Relaxed structures: amorphous Al70P30 oxide

A learned potential made each cell by melting and quenching, and DFT then relaxed it at 0 K.

A cell of the glass, with its volume free (Al25O65P11), relaxed in r2SCAN+rVV10:
101
Lattice="10.5843 0 0 0 10.5843 0 0 0 10.5843" pbc="T T T"
O 8.084 5.821 0.021
O 0.407 6.203 0.147
O 4.567 7.745 0.191
Al 5.256 5.847 0.497
Al 6.927 0.531 0.729
O 0.559 1.259 0.81
O 1.675 3.848 0.793
O 5.736 4.136 0.784
O 8.767 0.444 0.895
Al 9.338 2.144 0.857
O 7.422 2.396 0.915
Al 10.362 10.268 0.994
O 3.409 1.196 1.262
Al 0.204 7.604 1.373
O 3.8 5.9 1.512
P 8.015 6.117 1.501
Al 1.894 2.243 1.56
O 6.54 6.763 1.685
O 3.202 9.441 1.735
O 5.525 0.025 1.832
O 9.162 6.995 1.905
Al 3.468 7.657 1.857
Al 2.217 5.164 2.023
O 1.781 7.085 2.102
P 4.045 0.027 2.207
O 9.792 3.203 2.152
Al 6.742 3.599 2.304
O 7.947 4.885 2.354
O 10.344 9.175 2.374
O 3.214 3.605 2.589
O 0.842 4.769 3.132
O 1.219 2.247 3.19
P 0.196 3.394 3.309
O 5.448 4.27 3.389
Al 6.264 7.564 3.361
O 4.505 8.013 3.354
O 7.574 8.62 3.451
O 7.263 2.494 3.584
O 3.809 0.259 3.675
Al 9.103 9.336 3.696
O 8.606 0.46 3.784
P 4.099 3.782 3.813
P 7.591 1.343 4.511
O 10.08 3.257 4.626
O 3.298 4.979 4.556
O 6.598 6.292 4.589
O 4.152 2.58 4.7
Al 3.56 8.686 4.825
O 6.294 0.647 4.893
O 1.91 9.288 5.05
O 10.037 9.179 5.236
Al 4.6 0.94 5.279
O 0.546 0.811 5.566
O 3.804 7.152 5.674
O 8.252 1.77 5.839
P 0.699 9.884 5.782
Al 9.976 2.096 5.908
P 7.165 6.813 5.896
O 8.668 6.962 5.871
O 4.389 9.808 5.899
P 3.619 5.684 5.969
O 0.281 5.251 6.145
O 6.523 8.165 6.104
O 4.846 4.897 6.371
O 4.413 1.498 7.021
O 2.426 2.977 7.027
O 2.572 5.547 7.018
Al 9.849 6.292 6.954
O 6.867 5.909 7.133
Al 5.51 9.164 7.051
Al 1.186 4.238 7.181
O 0.86 9.722 7.311
O 10.203 2.969 7.406
P 3.567 2.44 7.861
Al 5.704 4.674 7.898
O 6.675 10.114 7.934
O 0.062 7.402 8.131
O 8.986 5.389 8.254
O 4.758 8.122 8.259
Al 8.941 3.643 8.447
O 4.511 3.491 8.541
O 7.125 3.533 8.634
O 7.757 7.938 8.704
Al 10.53 9.079 8.674
O 9.027 10.021 8.717
O 1.126 4.788 8.861
P 7.618 9.44 8.934
Al 7.548 6.232 8.957
O 2.959 1.727 9.086
Al 1.199 6.525 9.148
O 5.803 5.771 9.345
O 2.592 7.538 9.333
P 3.902 8.296 9.49
O 3.632 9.779 9.676
Al 3.995 0.816 10.115
O 5.648 1.351 10.142
Al 6.29 3 10.142
O 9.617 3.299 10.075
O 7.039 9.631 10.324
Al 0.364 4.431 10.399
O 0.248 8.945 10.46

A cell of the glass, with its volume free (Al25O65P11), relaxed in r2SCAN+rVV10:
101
Lattice="10.5863 0 0 0 10.5863 0 0 0 10.5863" pbc="T T T"
Al 9.636 5.37 0.087
O 8.875 9.205 0.061
O 8.282 1.759 0.152
Al 5.336 7.129 0.218
O 8.076 4.695 0.322
O 3.347 6.734 0.29
O 0.38 4.435 0.694
O 9.566 6.984 0.719
P 8.353 7.924 0.685
P 4.078 1.748 0.763
Al 3.784 4.823 0.849
Al 2.726 8.32 0.918
O 1.313 9.491 0.944
O 10.308 0.696 1.113
O 2.674 1.302 1.075
Al 6.557 4.162 1.074
O 5.397 5.572 1.097
O 5.055 0.624 1.393
O 4.416 3.102 1.378
O 4.643 8.664 1.428
P 8.875 1.292 1.46
Al 1.339 0.492 1.843
O 2.432 4.852 1.994
O 8.085 0.183 2.122
P 1.012 4.312 2.085
O 7.889 8.06 2.126
P 4.857 9.935 2.318
O 9.109 2.399 2.443
O 1.092 2.852 2.535
O 2.241 7.643 2.584
O 6.949 3.817 2.708
O 3.537 10.153 3.048
O 0.121 5.031 3.099
O 5.984 9.795 3.256
O 1.264 0.62 3.614
Al 7.797 7.443 3.718
Al 7.983 2.957 3.783
Al 7.63 10.44 3.827
O 6.327 6.579 4.054
P 2.422 7.415 4.059
Al 0.7 2.267 4.172
O 3.955 7.043 4.223
O 7.092 1.471 4.351
O 9.283 6.908 4.495
Al 2.525 10.362 4.512
O 9.37 0.232 4.558
Al 10.54 5.703 4.736
O 1.633 6.313 4.713
O 7.819 8.879 4.706
O 9.756 2.898 4.773
O 2.165 8.694 4.859
O 4.546 2.424 5.134
P 5.195 6.568 5.06
O 2.028 2.84 5.216
O 7.473 3.67 5.534
O 4.962 5.151 5.568
Al 6.11 1.836 5.782
O 3.065 0.681 5.879
Al 8.982 8.168 5.91
P 9.545 0.349 6.044
P 3.246 2.24 5.956
O 5.395 7.471 6.25
O 9.956 4.905 6.271
O 6.192 0.175 6.425
O 0.468 0.574 6.38
Al 9.048 3.317 6.407
Al 6.206 4.356 6.534
O 8.781 1.492 6.73
O 10.575 7.475 6.718
O 9.157 9.686 6.807
O 8.087 7.107 6.992
O 5.835 2.842 7.333
O 3.339 2.763 7.375
Al 9.545 6.184 7.423
O 2.811 8.916 7.503
Al 6.402 7.171 7.759
Al 1.334 7.901 7.78
O 6.679 5.341 7.887
P 6.213 10.3 7.874
Al 0.741 0.16 8.079
O 6.64 8.9 8.116
O 8.579 3.232 8.252
O 1.959 6.436 8.347
O 4.687 10.408 8.277
O 2.351 0.486 8.647
P 3.28 9.859 8.621
O 7.005 0.658 8.741
Al 4.728 3.115 8.813
Al 8.512 1.575 8.949
O 0.573 9.107 8.851
O 9.319 5.577 8.984
O 5.025 6.974 9.014
O 10.076 0.724 9.134
Al 3.425 6.155 9.134
Al 7.622 4.442 9.164
O 3.702 4.468 9.622
O 4.33 1.735 9.879
O 6.186 3.601 9.889
O 3.354 9.166 9.955
Al 10.471 9.881 10.359
O 7.101 7.465 10.508

A cell of the glass, with its volume free (Al25O65P11), relaxed in r2SCAN+rVV10:
101
Lattice="10.5207 0 0 0 10.5207 0 0 0 10.5207" pbc="T T T"
O 2.423 9.107 0.031
O 1.957 3.28 0.469
Al 3.778 8.082 0.482
O 8.376 2.994 0.655
O 7.871 9.413 0.735
P 1.501 4.676 0.82
O 5.369 8.846 0.802
O 5.759 6.186 1.026
Al 1.35 10.129 0.988
O 4.238 0.663 1.131
P 6.916 2.409 1.051
Al 6.872 7.889 1.096
O 5.978 3.597 1.176
Al 8.922 4.732 1.206
O 0.094 4.61 1.442
O 10.348 9.395 1.448
O 9.012 7.169 1.793
O 2.446 5.152 1.93
O 0.963 7.353 2.14
Al 6.032 4.997 2.244
P 10.178 8.101 2.214
O 3.68 7.616 2.259
O 7.103 1.704 2.362
O 2.271 10.369 2.45
O 7.79 5.108 2.532
P 3.683 0.467 2.551
Al 2.383 6.624 2.841
O 6.705 7.711 2.91
O 3.585 1.798 3.272
Al 5.021 8.302 3.263
O 4.577 10.008 3.341
O 4.835 4.935 3.529
Al 8.29 6.614 3.551
O 9.766 8.346 3.683
O 1 1.75 3.997
Al 7.415 2.028 4.036
O 9.122 2.278 4.178
O 9.716 5.75 4.416
O 6.384 3.364 4.498
O 2.037 6.512 4.563
O 6.982 0.429 4.652
Al 2.566 2.356 4.671
P 10.302 1.588 4.879
P 5.119 4.165 4.855
O 4.621 7.576 4.878
O 10.017 0.095 5.038
Al 0.784 5.309 5.098
O 7.53 6.595 5.181
Al 10.372 8.951 5.242
O 4.032 3.238 5.336
O 1.6 3.791 5.315
O 1.685 8.967 5.572
O 2.741 0.826 5.794
Al 3.01 7.448 5.824
O 5.318 5.222 5.943
Al 5.95 6.872 5.852
P 7.041 0.429 6.165
Al 8.934 5.849 6.18
O 10.45 2.124 6.311
O 9.575 7.848 6.295
O 7.569 1.902 6.425
P 2.49 10.032 6.465
O 7.816 4.314 6.614
O 10.497 5.125 6.718
O 3.741 9.118 6.68
O 8.044 9.986 6.714
O 5.685 0.293 6.798
Al 0.713 3.546 7.062
O 2.795 6.507 7.235
O 6.32 8.018 7.186
P 7.165 3.174 7.33
Al 8.287 8.343 7.411
O 5.658 3.065 7.489
Al 5.312 9.387 7.769
O 1.782 10.157 7.796
O 8.394 6.523 7.904
O 2.251 3.781 7.977
Al 3.992 3.136 8.157
O 7.817 2.885 8.645
Al 2.765 5.655 8.749
O 0.097 2.863 8.837
O 3.254 1.701 8.871
O 9.015 8.919 8.94
O 6.545 5.264 8.971
O 4.376 9.918 9.149
P 7.792 6.091 9.249
O 6.775 9.962 9.161
O 4.106 4.476 9.286
Al 2.698 10.492 9.309
Al 1.704 2.427 9.494
Al 9.139 2.315 9.558
O 3.908 6.877 9.742
P 8.197 9.846 9.826
O 8.955 0.642 9.888
Al 5.156 5.651 9.987
O 7.322 7.324 9.974
O 8.807 5.328 10.076
O 1.533 5.577 10.099
O 1.367 0.815 10.254
O 6.414 1.477 10.518
Al 5.465 10.455 10.496

A cell of the glass, with its volume free (Al26O64P10), relaxed in r2SCAN+rVV10:
100
Lattice="10.4463 0 0 0 10.4463 0 0 0 10.4463" pbc="T T T"
Al 0.699 2.353 0.067
Al 6.479 5.503 0.253
Al 3.944 3.183 0.367
O 5.61 4.025 0.44
O 8.006 4.371 0.422
O 1.758 9.61 0.469
P 9.491 4.949 0.559
Al 5.657 0.649 0.798
P 1.71 8.116 0.841
O 7.492 1.508 0.852
O 2.286 2.015 0.915
O 9.236 10.131 1.001
Al 2.552 0.384 1.438
Al 6.829 3.143 1.449
O 0.328 7.819 1.408
O 5.748 6.539 1.462
O 4.225 10.369 1.496
O 7.879 7.607 1.611
P 8.719 0.947 1.68
O 9.874 2.018 1.699
O 3.259 4.279 1.662
Al 9.293 8.574 1.845
O 2.728 7.753 1.933
O 5.393 2.129 2.008
O 9.669 5.148 2.04
P 6.525 7.527 2.341
O 5.903 8.912 2.466
O 7.83 3.4 2.873
O 1.092 3.737 2.903
Al 9.764 3.591 2.955
P 2.539 4.14 2.998
O 8.18 0.666 3.051
O 2.371 10.28 3.101
Al 4.304 9.637 3.151
O 9.308 8.892 3.535
Al 4.72 2.181 3.633
Al 2.657 7.228 3.634
O 3.205 3.011 3.812
O 2.663 5.49 3.752
O 6.618 6.961 3.768
O 4.868 0.536 4.238
O 4.129 8.099 4.189
O 1.228 8.042 4.374
Al 1.277 9.892 4.397
Al 7.616 2.858 4.567
O 9.572 2.981 4.572
O 5.706 3.172 4.664
Al 9.947 7.774 4.747
Al 8.507 10.151 4.684
O 10.335 0.462 4.847
O 9.274 6.246 4.758
Al 5.782 7.97 5.073
O 6.844 9.377 5.111
O 7.565 1.253 5.397
Al 5.949 0.374 5.748
Al 10.35 1.998 5.736
O 7.657 4.186 5.698
Al 7.935 5.915 5.734
O 2.433 9.958 5.675
O 9.318 8.877 5.99
Al 5.125 3.513 6.32
O 6.374 6.765 6.271
O 4.714 9.353 6.409
O 1.413 1.749 6.632
O 5.247 1.802 6.813
O 3.533 4.12 6.801
P 3.253 9.437 6.807
O 9.444 2.78 7.274
Al 7.815 4.018 7.437
O 8.591 5.625 7.449
O 2.687 8.169 7.399
O 6.053 4.4 7.59
O 8.84 0.424 7.682
Al 9.639 9.251 7.661
O 3.114 0.212 7.86
P 1.651 0.892 7.877
Al 5.805 6.332 7.938
O 1.797 5.481 7.972
O 0.744 10.127 7.965
O 6.406 10.41 8.019
P 3.183 4.832 8.127
O 10.295 7.664 8.202
P 8.913 1.758 8.335
Al 5.815 1.585 8.437
O 4.146 6.002 8.377
Al 1.54 7.183 8.369
O 7.482 2.434 8.497
O 5.594 8.115 8.544
O 8.062 8.601 8.678
Al 8.729 6.813 8.751
P 6.583 9.168 8.925
O 1.607 1.781 9.062
O 3.249 3.875 9.308
O 7.013 6.245 9.262
O 9.623 1.75 9.639
O 4.96 1.697 9.939
O 1.995 7.303 10.05
O 9.503 6.22 10.206
O 6.439 9.709 10.339
O 0.107 4.018 10.435

A cell of the glass, with its volume free (Al25O65P11), relaxed in r2SCAN+rVV10:
101
Lattice="10.5711 0 0 0 10.5711 0 0 0 10.5711" pbc="T T T"
O 1.833 1.58 0.102
Al 6.847 3.642 0.089
O 1.575 8.619 0.07
O 6.654 5.425 0.226
O 8.316 2.659 0.31
O 3.624 3.586 0.366
O 5.773 8.697 0.596
O 3.731 10.129 0.62
P 2.062 7.293 0.655
O 9.737 9.236 0.824
P 5.266 10.13 0.81
O 0.853 6.446 1.142
Al 6.801 7.316 1.148
O 5.797 2.749 1.212
O 10.336 1.777 1.411
P 4.367 3.061 1.579
O 7.925 0.148 1.685
Al 8.602 1.738 1.829
O 2.913 7.581 1.862
P 8.782 9.492 2.015
Al 1.456 1.91 2.123
O 5.38 0.091 2.231
O 3.5 1.936 2.21
O 7.958 8.24 2.241
O 1.78 3.927 2.368
O 9.537 4.713 2.432
Al 0.601 5.231 2.369
O 1.893 0.082 2.542
O 5.686 6.896 2.494
O 4.477 4.096 2.722
Al 3.744 0.251 3.017
O 7.187 4.788 3.007
Al 4.126 7.55 3.077
O 9.619 9.965 3.194
O 8.348 2.645 3.275
P 8.495 4.164 3.42
Al 5.608 5.421 3.48
Al 0.731 9.775 3.586
Al 2.881 4.551 3.717
O 3.984 9.154 3.724
O 0.592 8.023 3.761
O 0.955 2.121 3.862
O 3.864 6.01 3.893
O 1.16 5.665 4.082
O 4.094 0.851 4.735
O 8.94 4.468 4.847
P 1.053 7.058 4.833
P 0.764 1.511 5.25
O 3.477 3.764 5.206
Al 4.78 9.714 5.22
O 0.833 10.545 5.158
O 5.981 5.449 5.25
O 2.425 7.469 5.256
O 6.515 10.176 5.263
O 7.784 7.994 5.547
O 9.97 1.941 5.777
O 5.072 7.945 5.8
Al 3.606 2.076 5.949
O 0.143 6.997 6.064
P 7.498 9.388 6.145
O 1.836 1.994 6.193
Al 9.221 3.426 6.234
Al 4.665 4.711 6.171
Al 6.499 6.919 6.202
O 8.775 10.194 6.421
Al 3.524 7.63 6.613
O 3.402 9.55 6.563
O 5.247 3.123 6.769
O 7.702 3.208 6.992
O 4.034 5.955 7.221
O 10.292 4.156 7.411
O 3.843 1.225 7.525
O 6.809 9.091 7.484
P 6.456 2.705 7.68
O 6.864 6.223 7.723
Al 0.52 7.508 7.746
O 6.526 1.214 7.799
O 2.249 7.441 7.874
P 3.536 10.361 7.896
Al 9.408 10.49 8.044
O 10.117 8.784 8.448
O 2.57 4.155 8.545
Al 2.842 5.854 8.576
O 4.681 9.704 8.63
O 2.246 10.284 8.694
O 10.12 1.286 8.794
P 10.226 4.719 8.809
O 0.351 6.075 8.829
Al 6.422 10.303 8.794
O 6.265 3.414 9.012
O 8.804 4.865 9.293
Al 7.43 6.02 9.293
O 8.157 10.137 9.279
Al 2.265 3.138 9.872
O 0.344 3.732 9.862
Al 9.017 8.743 9.88
O 2.877 6.451 10.243
O 7.951 7.431 10.213
Al 9.985 2.169 10.252
O 5.93 0.462 10.363
Al 2.18 10.326 10.465

A cell of the glass, with its volume free (Al25O65P11), relaxed in r2SCAN+rVV10:
101
Lattice="10.8673 0 0 0 10.8673 0 0 0 10.8673" pbc="T T T"
P 3.746 3.715 0.045
O 4.1 0.562 0.508
Al 2.335 0.665 0.472
P 8.165 1.253 0.457
P 8.839 4.023 0.484
O 6.735 0.791 0.608
O 10.272 3.547 0.574
O 3.805 7.045 0.595
O 0.764 1.45 0.675
O 8.762 9.194 0.739
O 1.243 6.187 1.045
O 3.456 4.418 1.35
O 7.056 7.437 1.52
Al 5.264 7.611 1.576
O 8.952 1.264 1.742
O 8.285 4.514 1.785
O 9.497 7.08 1.808
P 8.389 8.139 1.782
Al 2.961 6.152 1.909
O 0.987 8.665 1.941
O 5.046 9.209 2.036
O 2.466 10.686 2.104
Al 10.666 1.419 2.155
Al 4.355 10.709 2.158
Al 0.372 6.897 2.504
O 4.57 6.563 2.847
P 1.339 9.827 2.832
O 0.177 10.807 3.006
O 10.506 5.22 3.132
O 8.357 8.882 3.128
O 0.271 2.745 3.158
O 4.83 0.918 3.365
O 2.071 6.602 3.442
Al 8.491 5.072 3.562
O 6.701 4.764 3.877
P 10.787 3.963 4.013
O 10.821 7.702 4.098
O 1.944 9.439 4.177
Al 9.197 8.092 4.433
O 9.357 3.798 4.576
Al 4.438 6.715 4.555
O 8.387 6.538 4.657
Al 4.687 1.764 4.783
Al 1.583 7.785 4.839
O 1.044 4.202 4.996
O 4.465 4.94 5.124
O 3.159 2.488 5.224
P 5.989 4.375 5.158
O 5.929 2.878 5.273
O 5.873 7.357 5.44
O 3.329 7.657 5.654
Al 2.646 4.124 5.832
O 9.127 8.903 5.983
Al 7.434 6.592 6.205
O 4.675 0.959 6.441
O 6.684 4.976 6.381
O 1.102 1.505 6.564
O 0.84 7.752 6.586
Al 4.981 8.009 6.827
O 7.022 0.053 6.872
Al 2.887 1.702 6.864
O 2.256 5.518 6.886
Al 8.655 10.269 6.99
O 9.613 0.875 7.085
O 8.905 6.514 7.318
P 5.599 0.157 7.422
Al 2.413 7.249 7.407
Al 10.127 7.915 7.403
O 4.968 9.654 7.438
O 2.893 3.302 7.547
P 0.127 1.121 7.65
O 6.651 7.689 7.713
O 4.172 6.999 7.966
O 2.505 8.958 8.135
O 0.611 10.539 8.136
O 2.902 0.582 8.272
O 9.278 9.293 8.364
Al 2.374 4.711 8.467
P 2.072 10.249 8.698
O 5.59 0.905 8.753
O 0.153 2.034 8.857
Al 9.032 6.185 9.042
O 2.23 6.592 9.189
O 10.558 6.988 9.189
P 6.728 7.968 9.234
O 6.835 9.461 9.531
O 0.98 4.471 9.577
O 3.78 4.769 9.741
Al 3.962 6.704 9.728
O 8.043 7.42 9.763
O 5.633 7.303 10.011
Al 8.597 9.619 9.95
O 8.672 4.916 10.138
O 8.835 0.514 10.173
Al 0.88 6.177 10.21
O 1.948 10.241 10.202
Al 0.701 2.877 10.36
Al 5.377 1.273 10.461
O 2.611 2.677 10.589
O 5.072 2.982 10.822
O 7.997 2.761 10.861
